Relaxed point defects in Y2Ti2O7 (Fd-3m)

Each is one defect in a periodic cell, named by the atoms that it adds and removes. Nearby atoms may have rearranged, and its site needn't be the most stable one. Unless it was free, the lattice is the bulk crystal's, which may come from another functional.

O in place of one Ti atom (O57Ti15Y16, charge +3, atomic moments summing to 0.9 μB), loosely relaxed in r2SCAN+rVV10:
88
Lattice="0 10.0718 0 -10.0718 0 0 0 0 10.0718" pbc="T T T"
Y -5.041 5.047 0.026
Ti -0.019 5.046 0.03
Ti -5.052 0.126 0.076
Ti -2.502 2.45 0.065
Ti -7.482 7.554 0.089
O -1.236 3.747 0.724
O -6.241 8.848 0.791
O -8.803 1.231 1.221
O -1.678 1.239 1.199
O -5.848 1.313 1.22
O -3.738 3.379 1.216
O -8.785 4.154 1.237
O -3.718 6.311 1.184
O -3.729 9.279 1.184
O -0.794 6.27 1.255
O -8.748 8.391 1.277
O -6.647 6.338 1.395
O -1.212 8.794 1.684
O -6.214 3.832 1.773
Ti -7.599 4.931 2.422
Y -4.923 7.636 2.438
Y -7.494 10.045 2.43
Y -0.004 2.487 2.458
Ti -10.046 7.532 2.534
Ti -2.497 10.042 2.474
Ti -4.863 2.675 2.633
Y -2.53 5.063 2.574
O -3.752 1.218 3.229
O -8.711 6.291 3.301
O -1.25 0.843 3.727
O -6.215 1.71 3.725
O -8.287 3.736 3.736
O -1.171 3.779 3.734
O -6.287 8.777 3.741
O -3.288 8.866 3.731
O -4.001 3.694 3.847
O -1.176 6.739 3.783
O -9.305 8.794 3.785
O -3.732 6.385 3.983
O -8.807 1.186 4.095
O -6.319 5.861 4.084
Ti -7.562 2.277 4.82
Y -2.428 2.443 4.949
Ti -2.644 7.475 4.895
Y -9.968 5.046 4.956
Y -7.686 7.705 5.029
Y -4.981 10.03 4.969
Ti -0.115 10.039 5.015
O -5.713 5.301 5.151
O -1.329 8.888 5.815
O -6.749 1.115 6.176
O -3.816 1.293 6.234
O -0.749 1.32 6.249
O -8.761 3.242 6.196
O -5.962 6.081 6.244
O -1.71 6.358 6.221
O -3.845 8.317 6.196
O -7.333 3.647 6.276
O -8.821 6.326 6.342
O -8.872 9.292 6.273
O -1.18 3.855 6.655
O -6.364 8.667 6.756
O -3.741 3.865 7.42
Y -0.101 7.693 7.387
Y -2.529 0.106 7.548
Y -5.339 2.262 7.534
Ti -2.277 5.184 7.505
Ti -7.573 9.929 7.54
Ti -0.023 2.472 7.645
Ti -4.881 7.673 7.653
Y -7.627 5.247 7.855
O -8.827 1.242 8.335
O -3.648 6.405 8.287
O -4.186 8.926 8.748
O -6.356 0.731 8.8
O -1.313 1.746 8.756
O -9.265 3.808 8.758
O -6.286 3.769 8.847
O -3.259 3.945 8.82
O -1.116 5.93 8.755
O -6.221 6.762 8.825
O -8.375 8.734 8.79
O -1.271 8.878 8.765
O -3.843 1.38 9.216
O -8.713 6.247 9.533
Y -2.451 7.568 10.045
Y -7.557 2.491 10.055
Y -9.989 9.965 10.065

O in place of one Ti atom (O57Ti15Y16, charge +1, atomic moments summing to 0.9 μB), loosely relaxed in r2SCAN+rVV10:
88
Lattice="0 10.0718 0 -10.0718 0 0 0 0 10.0718" pbc="T T T"
Y -0.099 0.164 0.016
Y -5.048 5.047 0.01
Ti -2.504 2.608 0.078
Ti -7.463 7.541 0.062
O -1.24 3.851 0.816
O -6.228 8.799 0.798
O -8.818 4.196 1.176
O -3.748 6.331 1.162
O -0.797 6.367 1.209
O -5.813 1.183 1.263
O -8.794 1.275 1.282
O -1.683 1.329 1.318
O -8.748 8.319 1.32
O -3.711 9.299 1.253
O -3.736 3.353 1.441
O -6.653 6.252 1.358
O -6.287 3.696 1.622
O -1.21 8.921 1.744
Ti -5.088 2.355 2.424
Ti -7.576 4.835 2.352
Y -4.908 7.699 2.449
Y -2.427 5.161 2.463
Ti -0.055 7.687 2.474
Y -7.578 9.988 2.497
Ti -2.503 0.084 2.591
Y -0.002 2.533 2.551
O -8.946 6.09 3.246
O -3.735 1.378 3.375
O -6.314 1.636 3.747
O -8.314 3.617 3.659
O -1.226 6.757 3.74
O -1.234 0.795 3.837
O -1.309 3.796 3.799
O -7.591 6.139 3.817
O -6.264 8.799 3.793
O -3.321 8.919 3.785
O -3.797 6.371 3.907
O -9.25 8.727 3.852
O -4.56 3.772 4.002
O -8.829 1.159 4.237
O -5.519 4.492 4.607
Ti -2.684 7.389 4.91
Y -5.056 0.082 5.013
Ti -7.681 2.362 4.977
Y -0.075 5.092 5.116
Ti -0.091 9.945 5.13
Y -2.398 2.484 5.186
Y -7.544 7.806 5.294
O -6.146 3.792 5.598
O -1.255 8.715 5.883
O -1.906 6.152 6.147
O -3.812 8.278 6.235
O -3.745 1.171 6.324
O -6.72 1.363 6.337
O -8.706 3.356 6.272
O -8.905 6.373 6.343
O -6.093 6.399 6.329
O -0.808 1.211 6.361
O -3.676 3.901 6.422
O -8.819 9.355 6.399
O -1.155 3.786 6.754
O -6.24 8.937 6.803
Ti -2.63 4.958 7.438
Ti -5.095 7.425 7.428
Y -2.556 9.855 7.427
Y -7.551 5.1 7.526
Ti -7.482 0.075 7.645
Ti -10.046 2.545 7.591
Y -4.887 2.471 7.681
Y -9.918 7.641 7.722
O -3.784 6.269 8.284
O -8.79 1.288 8.42
O -6.29 3.783 8.742
O -1.229 5.892 8.736
O -9.242 3.824 8.783
O -4.182 8.781 8.779
O -1.237 8.87 8.849
O -6.243 0.841 8.863
O -1.195 1.86 8.894
O -6.253 6.721 8.881
O -8.26 8.823 8.864
O -3.349 3.822 8.955
O -3.712 1.258 9.306
O -8.773 6.318 9.298
Y -2.528 7.476 9.921
Y -7.574 2.51 10.001
Ti -0.05 5.109 9.972
Ti -4.901 9.998 9.993

O in place of one Ti atom (O57Ti15Y16, charge +5, atomic moments summing to 0.9 μB), loosely relaxed in r2SCAN+rVV10:
88
Lattice="0 10.0718 0 -10.0718 0 0 0 0 10.0718" pbc="T T T"
Y -2.495 7.555 0.034
Y -10.011 9.954 0.049
Ti -5.051 0.105 0.067
Ti -2.439 2.35 0.147
Ti -10.043 5.023 0.051
Y -5.15 5.11 0.115
Ti -7.553 7.577 0.079
O -1.243 3.728 0.755
O -6.269 8.833 0.802
O -3.779 3.39 1.044
O -8.805 1.238 1.226
O -5.842 1.298 1.227
O -3.756 9.281 1.229
O -1.663 1.192 1.269
O -8.77 4.179 1.25
O -0.773 6.238 1.278
O -6.731 6.321 1.341
O -3.759 6.315 1.308
O -8.784 8.362 1.306
O -1.247 8.762 1.705
O -6.221 3.836 1.815
Y -5.043 7.649 2.439
Y -7.487 10.071 2.422
Y -10.023 2.484 2.512
Ti -7.603 4.939 2.487
Y -2.48 4.973 2.482
Ti -2.54 9.977 2.542
Ti -4.87 2.648 2.553
Ti -0.038 7.515 2.566
O -3.766 1.167 3.267
O -8.769 6.271 3.346
O -6.192 1.752 3.731
O -8.315 3.71 3.74
O -3.931 3.675 3.696
O -1.258 0.793 3.762
O -1.154 3.765 3.759
O -1.379 6.719 3.764
O -3.329 8.728 3.751
O -9.358 8.751 3.828
O -6.315 8.848 3.767
O -6.245 6.023 3.909
O -8.786 1.169 4.116
O -4.018 6.314 4.352
Ti -7.52 2.3 4.829
Y -2.449 2.416 4.922
O -5.239 5.642 4.886
Ti -0.028 0.021 5.014
Y -9.992 5.056 4.995
Y -7.666 7.665 5.028
Y -4.996 10.021 5.024
Ti -2.495 7.67 5.096
O -1.307 8.879 5.848
O -5.71 6.221 6.103
O -6.751 1.112 6.185
O -8.672 3.335 6.24
O -7.211 3.678 6.216
O -3.805 1.302 6.273
O -0.718 1.323 6.262
O -8.797 6.328 6.344
O -1.623 6.384 6.269
O -3.771 8.391 6.311
O -8.853 9.269 6.298
O -1.198 3.852 6.714
O -3.937 4.093 6.728
O -6.328 8.672 6.799
Ti -2.23 5.236 7.52
Y -10.036 7.66 7.546
Ti -7.552 9.942 7.534
Y -2.548 0.086 7.589
Y -5.336 2.262 7.56
Ti -10.07 2.461 7.652
Ti -4.901 7.607 7.68
Y -7.614 5.212 7.803
O -3.581 3.729 7.989
O -8.815 1.253 8.342
O -3.691 6.252 8.388
O -6.34 0.73 8.806
O -1.307 1.779 8.785
O -9.245 3.802 8.791
O -1.162 5.898 8.814
O -6.257 6.748 8.797
O -8.381 8.785 8.827
O -4.191 8.833 8.817
O -1.282 8.851 8.808
O -6.267 3.778 8.866
O -3.803 1.339 9.242
O -8.79 6.303 9.408
Y -7.574 2.479 10.031

O in place of one Ti atom (O57Ti15Y16, charge -1, atomic moments summing to 0.9 μB), loosely relaxed in r2SCAN+rVV10:
88
Lattice="0 10.0718 0 -10.0718 0 0 0 0 10.0718" pbc="T T T"
Y -0.09 0.014 0.041
Y -5.09 5.066 0.026
Ti -7.608 7.55 -0.001
Y -2.581 7.564 0.006
Ti -9.978 4.958 0.067
O -1.229 3.699 0.793
O -6.338 8.824 0.826
O -3.816 3.35 1.071
O -1.86 1.175 1.182
O -8.843 1.251 1.246
O -5.854 1.259 1.247
O -6.773 6.286 1.215
O -3.816 9.228 1.235
O -8.762 4.204 1.268
O -0.782 6.226 1.291
O -3.785 6.283 1.32
O -8.839 8.35 1.279
O -1.291 8.757 1.672
O -6.237 3.826 1.802
Y -2.484 4.865 2.38
Y -7.555 0.005 2.491
Ti -5.011 2.551 2.55
Ti -0.037 7.489 2.526
Y -5.124 7.597 2.461
Ti -2.569 10.004 2.478
Y -9.85 2.625 2.596
Ti -7.409 5.135 2.656
O -3.825 1.063 3.348
O -8.868 6.277 3.361
O -3.875 3.553 3.567
O -1.242 0.775 3.708
O -6.314 6.109 3.704
O -3.353 8.613 3.725
O -6.254 1.797 3.807
O -8.276 3.818 3.809
O -1.17 3.757 3.764
O -1.323 6.749 3.798
O -9.294 8.814 3.764
O -6.327 8.88 3.781
O -8.774 1.281 4.196
O -3.684 6.02 4.449
Ti -9.983 0.07 4.944
Y -2.478 2.365 4.876
Y -7.536 7.513 5.032
Y -5.081 0.013 5.062
Ti -7.425 2.665 5.128
Y -0.106 5.089 5.097
Ti -2.425 7.668 5.122
O -4.46 5.186 5.195
O -1.284 8.886 5.859
O -6.329 3.707 6.106
O -3.717 4.424 6.061
O -0.772 1.288 6.225
O -6.772 1.216 6.269
O -3.784 1.306 6.288
O -8.876 3.366 6.27
O -8.867 6.316 6.308
O -3.805 8.347 6.286
O -8.845 9.265 6.296
O -6.09 6.394 6.392
O -1.648 6.371 6.374
O -1.329 3.793 6.739
O -6.289 8.877 6.778
Ti -7.595 0.001 7.523
Ti -0.038 2.514 7.491
Y -7.54 5.048 7.514
Ti -5.126 7.481 7.494
Y -5.107 2.488 7.577
Y -10.034 7.611 7.587
Y -2.597 10.067 7.586
Ti -2.421 5.117 7.666
O -8.829 1.287 8.341
O -3.806 6.282 8.348
O -3.343 3.721 8.621
O -6.329 0.833 8.807
O -1.286 1.673 8.761
O -9.297 3.77 8.809
O -8.394 8.83 8.82
O -4.251 8.818 8.814
O -1.3 8.813 8.82
O -6.324 3.786 8.873
O -1.289 5.849 8.892
O -6.297 6.781 8.875
O -3.811 1.238 9.234
O -8.849 6.304 9.269
Y -7.583 2.474 10.023
Ti -2.555 2.482 10.009
Ti -5.084 10.058 10.046

O in place of one Ti atom (O57Ti15Y16, charge -3, atomic moments summing to 0.9 μB), loosely relaxed in r2SCAN+rVV10:
88
Lattice="0 10.0718 0 -10.0718 0 0 0 0 10.0718" pbc="T T T"
Ti -2.461 2.509 0.018
Ti -0.014 5.063 0.021
Ti -7.581 7.593 0.007
Ti -5.009 10.059 0.015
Y -7.537 2.63 0.068
Y -2.465 7.595 0.078
O -1.209 3.757 0.829
O -6.283 8.826 0.816
O -8.811 1.283 1.227
O -5.84 1.279 1.199
O -3.763 3.317 1.238
O -8.749 4.319 1.157
O -6.754 6.279 1.168
O -3.758 6.314 1.232
O -0.807 6.308 1.248
O -1.695 1.238 1.267
O -8.811 8.378 1.272
O -3.756 9.278 1.255
O -1.29 8.778 1.746
O -6.261 3.808 1.773
Y -7.467 0.028 2.412
Y -0.064 2.449 2.514
Ti -4.949 2.628 2.607
Y -2.586 5.014 2.577
Ti -7.462 5.122 2.567
Y -5.048 7.52 2.56
Ti -0.015 7.561 2.563
Ti -2.526 10.061 2.565
O -3.802 1.204 3.328
O -8.882 6.248 3.322
O -6.4 6.13 3.64
O -6.307 1.662 3.713
O -8.441 3.716 3.655
O -4.03 3.687 3.738
O -1.264 0.798 3.786
O -1.246 3.753 3.771
O -1.248 6.714 3.79
O -9.318 8.776 3.809
O -3.342 8.832 3.794
O -6.316 8.867 3.76
O -3.759 6.323 4.027
O -8.838 1.197 4.124
Ti -7.672 2.389 4.884
Ti -2.667 7.399 4.942
Y -5.08 0.057 5.008
Y -9.989 4.973 4.97
Y -7.556 7.538 5.007
Y -2.545 2.545 5.07
O -6.475 4.062 5.146
Ti -0.076 9.983 5.127
O -1.289 8.782 5.871
O -6.747 1.36 6.238
O -8.745 3.304 6.231
O -3.775 1.194 6.318
O -0.774 1.258 6.302
O -8.888 6.304 6.29
O -1.788 6.269 6.275
O -3.799 8.308 6.269
O -8.813 9.321 6.304
O -6.096 3.919 6.406
O -3.668 3.957 6.401
O -6.116 6.46 6.355
O -1.156 3.818 6.711
O -6.246 8.955 6.715
Ti -5.109 7.486 7.445
Ti -7.489 0.067 7.534
Ti -10.024 2.59 7.52
Ti -2.618 4.978 7.47
Y -0.178 7.433 7.514
Y -2.615 9.918 7.522
Y -4.88 2.48 7.718
Y -7.548 5.215 7.661
O -3.857 6.229 8.269
O -8.751 1.332 8.365
O -6.213 0.819 8.765
O -1.185 1.774 8.825
O -9.256 3.858 8.758
O -1.298 5.856 8.81
O -4.21 8.794 8.813
O -1.236 8.827 8.82
O -8.277 8.91 8.83
O -6.276 3.806 8.861
O -3.292 3.787 8.897
O -6.294 6.787 8.854
O -8.864 6.397 9.234
O -3.689 1.22 9.278
Y -9.98 0.078 9.922
Y -5.005 5.088 10.044

O in place of one Ti atom (O57Ti15Y16, charge -5, atomic moments summing to 0.9 μB), loosely relaxed in r2SCAN+rVV10:
88
Lattice="0 10.0718 0 -10.0718 0 0 0 0 10.0718" pbc="T T T"
Y -7.549 2.51 0.032
Y -5.054 5.032 0.014
O -1.28 3.761 0.774
O -6.31 8.791 0.777
O -8.836 1.235 1.235
O -5.876 1.237 1.239
O -1.731 1.253 1.247
O -3.825 3.309 1.187
O -8.835 4.191 1.241
O -6.773 6.245 1.186
O -3.791 6.284 1.239
O -0.823 6.284 1.236
O -3.786 9.246 1.233
O -8.817 8.349 1.25
O -6.296 3.776 1.75
O -1.272 8.799 1.691
Y -10.042 2.511 2.516
Y -2.558 5.011 2.527
Y -5.041 7.525 2.541
Ti -0.044 7.527 2.54
Ti -2.543 10.03 2.536
Y -7.577 10.064 2.501
Ti -4.986 2.595 2.598
Ti -7.471 5.092 2.601
O -3.826 1.186 3.298
O -8.884 6.246 3.299
O -4.023 3.687 3.69
O -6.378 6.049 3.692
O -1.28 0.78 3.758
O -6.289 1.759 3.783
O -8.318 3.781 3.781
O -1.22 3.757 3.757
O -1.245 6.74 3.786
O -9.287 8.793 3.758
O -3.341 8.821 3.78
O -6.315 8.854 3.759
O -3.695 6.366 3.877
O -8.835 1.238 4.188
Y -5.06 0.022 5.02
Y -2.556 2.526 5.012
Y -10.058 5.023 5.018
Y -7.537 7.518 5.019
Ti -0.029 10.044 5.037
Ti -7.472 2.598 5.09
Ti -2.694 7.379 5.072
O -1.293 8.783 5.834
O -6.379 3.686 6.055
O -6.777 1.182 6.242
O -8.886 3.306 6.244
O -3.795 1.239 6.279
O -0.824 1.24 6.28
O -8.834 6.28 6.279
O -3.792 6.28 6.286
O -1.492 6.261 6.258
O -3.817 8.579 6.253
O -8.836 9.244 6.282
O -3.695 3.883 6.366
O -6.192 6.368 6.371
O -1.249 3.789 6.74
O -6.288 8.821 6.737
Ti -2.689 5.082 7.385
Ti -4.997 7.381 7.383
Y -5.045 2.537 7.523
Ti -0.042 2.541 7.528
Y -7.544 5.011 7.515
Y -0.039 7.516 7.517
Ti -7.537 10.032 7.53
Y -2.56 10.027 7.51
O -8.827 1.246 8.341
O -3.809 6.265 8.586
O -6.313 0.784 8.793
O -1.277 1.695 8.794
O -9.287 3.758 8.793
O -3.344 3.786 8.816
O -1.288 5.838 8.78
O -6.285 6.733 8.821
O -8.379 8.795 8.795
O -4.234 8.786 8.777
O -1.271 8.804 8.797
O -6.313 3.76 8.854
O -3.79 1.239 9.247
O -8.834 6.282 9.247
Ti -2.548 2.535 10.032
Ti -0.028 5.03 10.045
Ti -7.539 7.525 10.031
Y -2.548 7.518 10.035
Ti -5.04 10.04 10.042
Y -0.019 10.069 10.043

Y in place of one O atom (O55Ti16Y17, charge +3), loosely relaxed in r2SCAN+rVV10:
88
Lattice="0 10.0718 0 -10.0718 0 0 0 0 10.0718" pbc="T T T"
Ti -7.518 7.62 0.064
Y -2.535 7.67 0.057
O -1.248 3.815 0.753
O -6.22 9.01 0.953
O -3.541 9.523 1.043
O -1.503 1.325 1.192
O -3.751 3.493 1.207
O -8.85 4.239 1.214
O -0.832 6.299 1.242
O -8.718 1.249 1.265
O -6.75 6.259 1.313
O -3.803 6.364 1.282
O -8.748 8.237 1.388
O -6.342 3.659 1.572
O -1.128 8.823 1.678
Ti -2.19 0.1 2.417
Y -10.033 2.597 2.426
Y -2.441 5.061 2.423
Ti -4.941 2.82 2.48
Ti -7.619 4.958 2.486
Y -5.006 10.057 2.532
Ti -0.027 7.43 2.551
Y -5.222 7.118 2.713
Y -7.956 9.89 2.698
O -3.541 1.474 3.07
O -8.858 6.187 3.364
O -6.219 1.562 3.583
O -8.302 3.622 3.685
O -1.248 3.775 3.725
O -1.35 6.738 3.748
O -3.402 8.91 3.679
O -1.126 0.838 3.764
O -4.158 3.845 3.824
O -6.371 5.651 3.831
O -6.348 8.741 3.847
O -9.371 8.685 3.903
O -3.867 6.319 4.3
O -8.748 1.129 4.352
Y -2.534 2.46 4.92
Ti -7.516 2.451 4.968
Ti -2.619 7.637 4.952
Y -0.102 5.03 5.064
Y -7.654 7.475 5.115
Ti -5.039 4.987 5.15
Ti -0.027 10.036 5.159
Y -5.221 9.878 5.469
O -6.27 3.685 5.825
O -1.348 8.837 5.852
O -3.802 1.235 6.227
O -8.794 3.29 6.22
O -6.748 1.205 6.331
O -0.833 1.274 6.29
O -3.787 4.22 6.338
O -8.9 6.254 6.331
O -5.937 6.267 6.323
O -1.753 6.33 6.259
O -3.865 8.291 6.271
O -8.857 9.224 6.4
O -1.253 3.806 6.703
O -6.371 8.758 6.933
Y -2.441 0.093 7.53
Ti -10.067 2.586 7.474
Y -4.991 2.584 7.527
Y -7.581 5.036 7.546
Ti -2.487 5.08 7.507
Ti -7.618 0.031 7.629
Ti -5.038 7.44 7.601
Y -0.101 7.522 7.558
O -8.851 1.301 8.344
O -3.786 6.252 8.366
O -9.261 3.839 8.748
O -4.157 8.767 8.744
O -1.248 1.764 8.774
O -6.287 3.819 8.773
O -3.276 3.797 8.791
O -1.252 5.883 8.781
O -1.248 8.862 8.814
O -6.342 0.947 8.929
O -6.266 6.774 8.907
O -8.302 8.904 8.965
O -3.751 1.31 9.097
O -8.793 6.366 9.295
Ti -4.943 0.036 9.769
Y -10.033 0.09 9.99
Y -7.656 2.61 9.978
Ti -2.486 2.588 10
Ti -10.068 5.113 10.001
Y -4.99 5.065 10.004

Y in place of one O atom (O55Ti16Y17, charge +5), loosely relaxed in r2SCAN+rVV10:
88
Lattice="0 10.0718 0 -10.0718 0 0 0 0 10.0718" pbc="T T T"
Ti -7.619 7.51 0.005
Y -2.486 7.62 0.048
O -1.286 3.825 0.762
O -6.175 9.178 0.975
O -3.555 9.576 1.018
O -1.485 1.336 1.179
O -3.796 3.411 1.215
O -8.85 4.231 1.217
O -0.813 6.307 1.235
O -8.71 1.252 1.262
O -6.769 6.279 1.308
O -3.796 6.346 1.278
O -8.755 8.284 1.35
O -6.319 3.656 1.608
O -1.145 8.817 1.661
Ti -2.125 0.116 2.395
Y -2.414 5.071 2.436
Y -10.006 2.58 2.475
Ti -7.616 4.935 2.479
Ti -10.063 7.433 2.549
Ti -4.925 2.875 2.637
Y -4.929 9.998 2.593
Y -5.228 7.074 2.716
Y -7.916 9.912 2.676
O -3.553 1.504 3.01
O -6.17 1.546 3.429
O -8.831 6.217 3.356
O -8.327 3.665 3.719
O -1.244 3.776 3.733
O -1.334 6.742 3.742
O -3.371 8.916 3.673
O -1.146 0.85 3.769
O -4.123 3.906 3.83
O -6.354 5.607 3.822
O -9.367 8.712 3.876
O -6.295 8.737 3.851
O -8.755 1.165 4.305
O -3.869 6.33 4.32
Y -2.486 2.471 4.97
Y -0.095 5.051 5.047
Ti -2.596 7.636 4.955
Ti -7.617 2.509 5.074
Y -7.679 7.512 5.088
Ti -5.059 5.035 5.19
Ti -10.066 10.038 5.154
Y -5.227 9.88 5.512
O -6.263 3.683 5.807
O -1.334 8.844 5.85
O -3.794 1.237 6.245
O -6.769 1.21 6.31
O -0.817 1.279 6.281
O -8.802 3.311 6.256
O -3.788 4.224 6.328
O -8.893 6.268 6.316
O -5.975 6.268 6.323
O -1.752 6.332 6.255
O -3.868 8.277 6.261
O -8.834 9.232 6.371
O -1.258 3.802 6.694
O -6.36 8.762 6.964
Y -2.416 0.078 7.518
Y -4.997 2.578 7.534
Ti -0.071 2.559 7.535
Y -7.616 5.022 7.546
Ti -2.487 5.092 7.493
Y -0.096 7.537 7.539
Ti -7.617 0.037 7.65
Ti -5.058 7.402 7.552
O -8.853 1.296 8.35
O -3.789 6.26 8.357
O -4.124 8.763 8.683
O -1.29 1.759 8.761
O -9.294 3.827 8.758
O -6.297 3.82 8.772
O -3.275 3.796 8.792
O -1.259 5.886 8.785
O -1.244 8.855 8.815
O -6.319 0.907 8.925
O -6.253 6.8 8.913
O -8.327 8.866 8.921
O -3.803 1.31 9.199
O -8.798 6.327 9.269
Ti -4.927 9.954 9.719
Y -10.004 0.041 10.007
Y -7.701 2.63 9.957
Ti -2.542 2.585 10.009
Y -5.002 5.055 10.011
Ti -0.068 5.051 10.028

Y in place of one O atom (O55Ti16Y17, charge +4, atomic moments summing to 0.7 μB), loosely relaxed in r2SCAN+rVV10:
88
Lattice="0 10.0718 0 -10.0718 0 0 0 0 10.0718" pbc="T T T"
Ti -7.594 7.524 0.017
Y -2.511 7.653 0.059
O -1.273 3.821 0.755
O -6.184 9.074 0.971
O -3.531 9.539 1.028
O -1.491 1.335 1.181
O -3.78 3.441 1.206
O -8.853 4.233 1.218
O -0.822 6.305 1.239
O -8.709 1.251 1.263
O -6.765 6.261 1.302
O -3.799 6.355 1.276
O -8.748 8.265 1.364
O -6.336 3.657 1.59
O -1.127 8.825 1.67
Ti -2.149 0.113 2.404
Y -2.443 5.061 2.431
Y -10.011 2.58 2.459
Ti -7.619 4.939 2.488
Ti -0.002 7.433 2.549
Ti -4.963 2.827 2.575
Y -4.955 10.036 2.555
Y -5.233 7.102 2.697
Y -7.927 9.903 2.684
O -3.53 1.493 3.051
O -8.841 6.206 3.357
O -6.186 1.55 3.512
O -8.319 3.65 3.709
O -1.244 3.776 3.727
O -1.339 6.741 3.743
O -3.37 8.921 3.672
O -1.125 0.846 3.762
O -4.138 3.875 3.811
O -6.36 5.633 3.822
O -6.314 8.741 3.85
O -9.361 8.7 3.888
O -8.746 1.151 4.325
O -3.869 6.334 4.301
Y -2.511 2.461 4.938
Ti -2.603 7.646 4.944
Ti -7.591 2.496 5.061
Y -0.098 5.046 5.052
Y -7.661 7.499 5.107
Ti -5.041 5.018 5.16
Ti -0.004 10.04 5.155
Y -5.228 9.893 5.486
O -6.262 3.693 5.815
O -1.337 8.843 5.85
O -3.797 1.24 6.239
O -8.795 3.305 6.248
O -6.761 1.215 6.327
O -0.825 1.276 6.283
O -3.783 4.222 6.324
O -8.892 6.263 6.322
O -5.944 6.269 6.319
O -1.752 6.334 6.254
O -3.865 8.293 6.261
O -8.843 9.232 6.383
O -1.252 3.808 6.698
O -6.365 8.762 6.942
Y -2.442 0.083 7.528
Y -4.986 2.584 7.532
Ti -0.064 2.562 7.53
Y -7.597 5.025 7.541
Ti -2.484 5.091 7.494
Y -0.097 7.53 7.547
Ti -7.619 0.03 7.648
Ti -5.041 7.428 7.57
O -8.854 1.296 8.349
O -3.784 6.262 8.359
O -4.138 8.778 8.715
O -1.275 1.764 8.765
O -9.276 3.827 8.758
O -6.289 3.82 8.772
O -3.272 3.798 8.787
O -1.253 5.885 8.78
O -1.243 8.86 8.814
O -6.335 0.923 8.93
O -6.255 6.79 8.901
O -8.317 8.878 8.936
O -3.783 1.312 9.161
O -8.794 6.337 9.278
Ti -4.965 10.01 9.766
Y -10.01 0.056 10.007
Y -7.677 2.622 9.968
Ti -2.559 2.571 10.019
Y -4.988 5.062 10.005
Ti -0.062 5.056 10.026

Ti in place of one O atom (O55Ti17Y16, charge +2), loosely relaxed in r2SCAN+rVV10:
88
Lattice="0 10.0718 0 -10.0718 0 0 0 0 10.0718" pbc="T T T"
Y -2.527 7.637 0.047
Ti -7.525 7.615 0.061
O -1.235 3.798 0.769
O -6.247 9.055 1.091
O -1.579 1.293 1.225
O -3.752 3.424 1.216
O -8.84 4.26 1.212
O -3.648 9.418 1.206
O -8.741 1.262 1.254
O -6.698 6.265 1.288
O -3.777 6.333 1.259
O -0.847 6.29 1.251
O -8.787 8.27 1.348
O -6.344 3.643 1.561
O -1.171 8.809 1.688
Ti -5.029 0.084 2.436
Ti -2.245 0.056 2.462
Y -10.034 2.587 2.451
Ti -4.98 2.672 2.457
Ti -7.578 4.968 2.47
Y -2.487 5.027 2.451
Y -5.15 7.286 2.642
Ti -0.01 7.433 2.551
Y -7.926 9.899 2.687
O -3.648 1.312 3.171
O -8.862 6.18 3.326
O -6.249 1.425 3.535
O -8.256 3.636 3.665
O -1.249 3.772 3.738
O -3.443 8.881 3.712
O -1.169 0.829 3.78
O -4.197 3.755 3.815
O -6.35 5.757 3.81
O -1.331 6.748 3.753
O -6.312 8.799 3.789
O -9.344 8.685 3.904
O -8.784 1.166 4.322
O -3.834 6.296 4.255
Ti -2.623 7.64 4.949
Ti -7.515 2.447 4.964
Y -2.527 2.471 4.956
Ti -5.044 4.989 5.081
Y -0.103 5.059 5.052
Y -7.561 7.501 5.096
Ti -0.01 10.036 5.158
Y -5.147 9.946 5.304
O -6.276 3.71 5.797
O -1.328 8.833 5.843
O -8.797 3.286 6.214
O -6.695 1.23 6.325
O -3.775 1.258 6.264
O -0.846 1.263 6.3
O -3.787 4.229 6.319
O -8.863 6.286 6.301
O -5.886 6.263 6.326
O -1.741 6.324 6.263
O -3.832 8.334 6.294
O -8.858 9.259 6.407
O -1.255 3.805 6.695
O -6.348 8.78 6.831
Y -5.001 2.562 7.54
Ti -0.007 2.58 7.468
Y -7.56 5.036 7.52
Ti -2.525 5.085 7.501
Y -0.098 7.533 7.535
Ti -7.574 0.049 7.622
Y -2.486 0.062 7.565
Ti -5.043 7.506 7.6
O -8.839 1.304 8.325
O -3.786 6.269 8.357
O -9.269 3.849 8.738
O -1.236 1.752 8.79
O -6.287 3.83 8.759
O -3.283 3.797 8.79
O -1.254 5.886 8.782
O -4.191 8.777 8.83
O -1.247 8.847 8.816
O -6.345 0.962 8.95
O -6.27 6.803 8.883
O -8.257 8.924 8.95
O -3.752 1.301 9.172
O -8.799 6.372 9.298
Ti -4.984 0.056 9.918
Y -10.033 0.067 9.997
Y -7.685 2.633 9.958
Ti -2.487 2.579 10.008
Y -5.005 5.056 10.026
Ti -0.01 5.116 10.009
